Relaxed structures from a DFT study of TiCl4 adsorbed on bare α-Al2O3(1-102)

They can include metastable forms and reference structures, such as a clean host or a free molecule. Learned potentials proposed many of the starting structures, and made any amorphous part.

A slab (Al60Cl4O90Ti), relaxed in r2SCAN+rVV10 with the first 50 atoms held:
155
Lattice="10.7983 0 0 0.6738 11.2722 0 0 0 30" pbc="T T F"
O 1.942 0.214 5
O 6.597 0.615 5
O 8.556 2.468 5
O 2.412 2.869 5
O 4.371 4.723 5
O 9.026 5.123 5
O 10.985 6.977 5
O 4.841 7.378 5
O 6.8 9.231 5
O 0.657 9.632 5
Al 8.32 0.701 5.405
Al 1.066 1.7 5.405
Al 4.136 2.955 5.405
Al 7.68 3.955 5.405
Al 10.749 5.21 5.405
Al 3.495 6.209 5.405
Al 6.565 7.464 5.405
Al 10.109 8.464 5.405
Al 2.38 9.719 5.405
Al 5.924 10.718 5.405
O 10.227 0.906 5.92
O 4.373 1.151 5.92
O 6.042 3.16 5.92
O 10.987 3.405 5.92
O 1.858 5.415 5.92
O 6.802 5.66 5.92
O 8.472 7.669 5.92
O 2.618 7.914 5.92
O 4.287 9.924 5.92
O 9.231 10.169 5.92
Al 2.884 0.315 6.686
Al 6.163 1.457 6.686
Al 9.498 2.569 6.686
Al 1.978 3.712 6.686
Al 5.314 4.824 6.686
Al 8.592 5.966 6.686
Al 1.129 7.078 6.686
Al 4.408 8.221 6.686
Al 7.743 9.333 6.686
Al 11.021 10.475 6.686
O 7.975 1.323 7.135
O 1.775 1.754 7.135
O 3.791 3.577 7.135
O 8.389 4.008 7.135
O 10.404 5.831 7.135
O 4.204 6.263 7.135
O 6.22 8.086 7.135
O 10.818 8.517 7.135
O 2.035 10.34 7.135
O 6.633 10.772 7.135
O 5.483 1.724 8.409
O 10.098 2.151 8.41
O 1.306 3.984 8.413
O 5.909 4.407 8.409
O 7.917 6.238 8.41
O 1.722 6.667 8.416
O 3.73 8.486 8.41
O 8.339 8.915 8.411
O 10.352 10.74 8.41
O 4.147 11.168 8.412
Al 8.596 0.921 8.8
Al 1.109 2.055 8.806
Al 4.406 3.181 8.805
Al 7.717 4.308 8.802
Al 11.028 5.447 8.806
Al 3.53 6.566 8.806
Al 6.834 7.688 8.803
Al 10.152 8.818 8.799
Al 2.656 9.938 8.801
Al 5.956 11.069 8.801
O 7.094 0.092 9.489
O 1.232 0.345 9.517
O 2.911 2.342 9.506
O 7.851 2.597 9.489
O 9.529 4.611 9.487
O 3.661 4.855 9.497
O 5.34 6.859 9.499
O 10.282 7.12 9.514
O 1.159 9.12 9.524
O 6.087 9.362 9.496
Al 3.033 0.635 10.204
Al 6.349 1.768 10.177
Al 9.66 2.907 10.176
Al 2.166 4.03 10.193
Al 5.468 5.154 10.191
Al 8.778 6.279 10.189
Al 1.29 7.41 10.23
Al 4.599 8.524 10.207
Al 7.889 9.656 10.18
Al 11.22 10.784 10.21
O 4.842 0.539 10.576
O 9.46 0.959 10.572
O 0.669 2.804 10.573
O 5.273 3.222 10.574
O 7.279 5.051 10.572
O 1.088 5.49 10.591
O 3.097 7.311 10.592
O 7.699 7.737 10.585
O 9.71 9.565 10.563
O 3.505 9.981 10.572
O 6.969 1.363 11.837
O 8.984 3.2 11.835
O 9.401 5.882 11.847
O 2.328 0.891 11.899
O 2.784 3.604 11.857
O 4.804 5.445 11.858
O 0.641 7.729 11.929
O 5.193 8.153 11.882
O 7.244 9.953 11.851
O 1.007 10.358 11.958
Al 10.299 9.125 12.234
Al 5.451 0.103 12.293
Al 8.768 1.251 12.272
Al 1.271 2.388 12.297
Al 4.603 3.499 12.3
Al 7.876 4.63 12.295
Al 0.41 5.748 12.322
Al 3.724 6.921 12.333
Al 6.981 8.008 12.31
Al 2.848 10.202 12.287
O 10.571 1.57 12.995
O 4.607 10.583 13.029
O 4.732 1.79 13.054
O 6.391 3.792 13.061
O 0.542 4.036 13.079
O 2.214 6.025 13.061
O 7.156 6.301 13.059
O 8.877 8.32 13.09
O 2.958 8.555 13.102
O 9.602 10.761 13.062
Al 3.138 0.99 13.579
Al 6.623 1.985 13.574
Al 9.695 3.246 13.576
Al 2.446 4.233 13.599
Al 5.517 5.49 13.593
Al 9.032 6.496 13.577
Al 7.953 9.996 13.592
Al 11.356 11.144 13.664
Al 1.394 7.622 13.764
Al 4.861 8.783 13.787
O 8.351 2.063 13.946
O 6.395 0.215 13.966
O 2.211 2.444 13.984
O 4.17 4.312 13.986
O 8.806 4.721 13.971
O 10.741 6.562 13.981
O 4.659 6.97 13.992
O 6.634 8.824 13.972
O 2.398 11.059 14.122
O 0.673 9.276 14.306
Ti 1.933 9.854 15.647
Cl 10.276 0.332 15.843
Cl 4.343 9.733 15.857
Cl 2.091 7.475 15.954
Cl 1.882 10.065 17.869

A slab (Al60Cl4O90Ti), relaxed in r2SCAN+rVV10 with the first 50 atoms held:
155
Lattice="10.7983 0 0 0.6738 11.2722 0 0 0 30" pbc="T T F"
O 1.942 0.214 5
O 6.597 0.615 5
O 8.556 2.468 5
O 2.412 2.869 5
O 4.371 4.723 5
O 9.026 5.123 5
O 10.985 6.977 5
O 4.841 7.378 5
O 6.8 9.231 5
O 0.657 9.632 5
Al 8.32 0.701 5.405
Al 1.066 1.7 5.405
Al 4.136 2.955 5.405
Al 7.68 3.955 5.405
Al 10.749 5.21 5.405
Al 3.495 6.209 5.405
Al 6.565 7.464 5.405
Al 10.109 8.464 5.405
Al 2.38 9.719 5.405
Al 5.924 10.718 5.405
O 10.227 0.906 5.92
O 4.373 1.151 5.92
O 6.042 3.16 5.92
O 10.987 3.405 5.92
O 1.858 5.415 5.92
O 6.802 5.66 5.92
O 8.472 7.669 5.92
O 2.618 7.914 5.92
O 4.287 9.924 5.92
O 9.231 10.169 5.92
Al 2.884 0.315 6.686
Al 6.163 1.457 6.686
Al 9.498 2.569 6.686
Al 1.978 3.712 6.686
Al 5.314 4.824 6.686
Al 8.592 5.966 6.686
Al 1.129 7.078 6.686
Al 4.408 8.221 6.686
Al 7.743 9.333 6.686
Al 11.021 10.475 6.686
O 7.975 1.323 7.135
O 1.775 1.754 7.135
O 3.791 3.577 7.135
O 8.389 4.008 7.135
O 10.404 5.831 7.135
O 4.204 6.263 7.135
O 6.22 8.086 7.135
O 10.818 8.517 7.135
O 2.035 10.34 7.135
O 6.633 10.772 7.135
O 5.491 1.724 8.414
O 10.089 2.153 8.411
O 1.299 3.979 8.411
O 5.913 4.406 8.411
O 7.917 6.231 8.414
O 1.725 6.662 8.409
O 3.732 8.49 8.411
O 8.336 8.916 8.411
O 10.343 10.742 8.409
O 4.156 11.171 8.414
Al 8.594 0.929 8.8
Al 1.099 2.051 8.802
Al 4.411 3.179 8.803
Al 7.72 4.305 8.806
Al 11.02 5.436 8.805
Al 3.535 6.562 8.803
Al 6.838 7.691 8.804
Al 10.144 8.813 8.802
Al 2.655 9.946 8.803
Al 5.966 11.076 8.806
O 7.1 0.102 9.512
O 1.232 0.344 9.493
O 2.909 2.349 9.495
O 7.851 2.602 9.518
O 9.525 4.598 9.51
O 3.665 4.855 9.492
O 5.343 6.86 9.495
O 10.273 7.106 9.496
O 1.156 9.113 9.494
O 6.093 9.367 9.497
Al 3.04 0.643 10.192
Al 6.355 1.77 10.218
Al 9.648 2.899 10.211
Al 2.167 4.025 10.182
Al 5.474 5.154 10.188
Al 8.775 6.274 10.196
Al 1.287 7.407 10.184
Al 4.596 8.534 10.191
Al 7.896 9.659 10.194
Al 11.213 10.778 10.184
O 4.856 0.546 10.59
O 9.46 0.968 10.566
O 0.655 2.795 10.582
O 5.271 3.225 10.576
O 7.284 5.044 10.587
O 1.089 5.482 10.571
O 3.094 7.309 10.579
O 7.7 7.732 10.583
O 9.707 9.561 10.578
O 3.514 9.99 10.582
O 2.784 3.629 11.842
O 2.353 0.936 11.855
O 6.975 1.405 11.915
O 8.975 3.143 11.94
O 4.8 5.455 11.852
O 9.397 5.868 11.859
O 0.611 7.703 11.851
O 5.209 8.14 11.859
O 7.23 9.955 11.861
O 1.017 10.396 11.86
Al 5.446 0.113 12.315
Al 8.782 1.23 12.255
Al 1.252 2.376 12.298
Al 4.585 3.503 12.29
Al 7.877 4.614 12.323
Al 0.412 5.76 12.292
Al 3.69 6.892 12.306
Al 7.021 8.004 12.311
Al 10.301 9.144 12.301
Al 2.827 10.254 12.31
O 4.684 1.787 13.05
O 0.552 4.06 13.031
O 10.521 1.543 13.081
O 6.38 3.798 13.058
O 2.199 6.06 13.064
O 7.145 6.3 13.073
O 8.815 8.31 13.072
O 2.954 8.554 13.074
O 4.618 10.562 13.076
O 9.559 10.833 13.056
Al 3.062 0.992 13.587
Al 2.433 4.254 13.571
Al 5.508 5.501 13.588
Al 9.044 6.501 13.586
Al 1.319 7.755 13.587
Al 4.862 8.758 13.593
Al 7.941 10.005 13.61
Al 0.663 11.008 13.608
Al 6.469 2.017 13.69
Al 9.803 3.288 13.69
O 6.371 0.21 13.975
O 2.188 2.484 13.969
O 4.152 4.336 13.972
O 8.8 4.729 13.987
O 10.77 6.582 13.984
O 4.628 6.988 13.988
O 6.586 8.839 13.993
O 11.231 9.239 13.978
O 2.388 11.102 13.992
O 8.291 2.098 14.221
Cl 10.456 2.889 15.917
Cl 6.078 2.52 15.964
Ti 8.348 1.888 16.102
Cl 9.411 10.981 16.243
Cl 8.299 2.475 18.248

A slab (Al60Cl4O90Ti), relaxed in r2SCAN+rVV10 with the first 50 atoms held:
155
Lattice="10.7983 0 0 0.6738 11.2722 0 0 0 30" pbc="T T F"
O 1.942 0.214 5
O 6.597 0.615 5
O 8.556 2.468 5
O 2.412 2.869 5
O 4.371 4.723 5
O 9.026 5.123 5
O 10.985 6.977 5
O 4.841 7.378 5
O 6.8 9.231 5
O 0.657 9.632 5
Al 8.32 0.701 5.405
Al 1.066 1.7 5.405
Al 4.136 2.955 5.405
Al 7.68 3.955 5.405
Al 10.749 5.21 5.405
Al 3.495 6.209 5.405
Al 6.565 7.464 5.405
Al 10.109 8.464 5.405
Al 2.38 9.719 5.405
Al 5.924 10.718 5.405
O 10.227 0.906 5.92
O 4.373 1.151 5.92
O 6.042 3.16 5.92
O 10.987 3.405 5.92
O 1.858 5.415 5.92
O 6.802 5.66 5.92
O 8.472 7.669 5.92
O 2.618 7.914 5.92
O 4.287 9.924 5.92
O 9.231 10.169 5.92
Al 2.884 0.315 6.686
Al 6.163 1.457 6.686
Al 9.498 2.569 6.686
Al 1.978 3.712 6.686
Al 5.314 4.824 6.686
Al 8.592 5.966 6.686
Al 1.129 7.078 6.686
Al 4.408 8.221 6.686
Al 7.743 9.333 6.686
Al 11.021 10.475 6.686
O 7.975 1.323 7.135
O 1.775 1.754 7.135
O 3.791 3.577 7.135
O 8.389 4.008 7.135
O 10.404 5.831 7.135
O 4.204 6.263 7.135
O 6.22 8.086 7.135
O 10.818 8.517 7.135
O 2.035 10.34 7.135
O 6.633 10.772 7.135
O 5.489 1.728 8.414
O 10.095 2.154 8.405
O 1.303 3.983 8.41
O 5.907 4.414 8.418
O 7.913 6.229 8.414
O 1.724 6.66 8.41
O 3.738 8.488 8.411
O 8.332 8.913 8.41
O 10.343 10.741 8.409
O 4.159 11.165 8.413
Al 8.592 0.925 8.805
Al 1.104 2.045 8.803
Al 4.412 3.19 8.806
Al 7.716 4.31 8.805
Al 11.015 5.434 8.802
Al 3.535 6.563 8.795
Al 6.848 7.692 8.803
Al 10.137 8.818 8.802
Al 2.654 9.942 8.803
Al 5.971 11.07 8.808
O 7.097 0.088 9.504
O 1.242 0.337 9.494
O 2.916 2.351 9.489
O 7.842 2.603 9.494
O 9.521 4.606 9.502
O 3.665 4.868 9.515
O 5.344 6.866 9.518
O 10.271 7.106 9.493
O 1.156 9.11 9.49
O 6.096 9.36 9.511
Al 3.055 0.645 10.184
Al 6.347 1.772 10.194
Al 9.651 2.895 10.186
Al 2.157 4.021 10.182
Al 5.476 5.157 10.223
Al 8.781 6.271 10.207
Al 1.264 7.405 10.177
Al 4.613 8.532 10.194
Al 7.894 9.666 10.226
Al 11.209 10.782 10.19
O 4.86 0.536 10.583
O 9.46 0.971 10.564
O 0.665 2.791 10.568
O 5.267 3.237 10.586
O 7.277 5.065 10.608
O 1.078 5.481 10.583
O 3.091 7.315 10.556
O 7.709 7.728 10.579
O 9.705 9.551 10.577
O 3.529 9.972 10.589
O 2.376 0.936 11.845
O 6.97 1.359 11.847
O 8.993 3.196 11.848
O 2.775 3.626 11.838
O 0.617 7.696 11.849
O 1.038 10.391 11.844
O 4.821 5.481 11.925
O 9.356 5.91 11.894
O 5.226 8.086 11.927
O 7.201 9.883 11.916
Al 3.662 6.85 12.202
Al 5.508 0.089 12.314
Al 8.781 1.234 12.291
Al 1.254 2.366 12.293
Al 4.572 3.475 12.306
Al 7.913 4.654 12.335
Al 0.356 5.753 12.302
Al 7.12 8.031 12.299
Al 10.283 9.138 12.317
Al 2.813 10.279 12.287
O 9.613 10.817 13.006
O 10.578 1.545 13.068
O 4.709 1.792 13.064
O 6.387 3.788 13.053
O 0.535 4.049 13.051
O 2.258 6.066 13.072
O 8.798 8.322 13.128
O 3.013 8.504 13.08
O 4.64 10.566 13.053
O 7.113 6.364 13.2
Al 4.793 8.836 13.523
Al 3.085 1.001 13.579
Al 6.618 1.987 13.588
Al 9.698 3.219 13.588
Al 2.396 4.239 13.566
Al 1.332 7.734 13.578
Al 0.664 11.003 13.614
Al 5.544 5.352 13.73
Al 9.062 6.515 13.804
O 11.279 9.222 13.947
O 6.352 0.227 13.961
O 8.341 2.062 13.961
O 2.184 2.47 13.968
O 4.103 4.314 13.963
O 8.833 4.704 13.981
O 10.83 6.55 13.977
Al 8.149 10.117 13.967
O 2.416 11.08 13.969
O 6.527 8.851 14.211
O 4.822 7.077 14.306
Ti 6.276 7.461 15.468
Cl 9.012 10.335 15.948
Cl 6.12 5.144 15.985
Cl 8.526 7.16 15.986
Cl 5.385 8.51 17.156
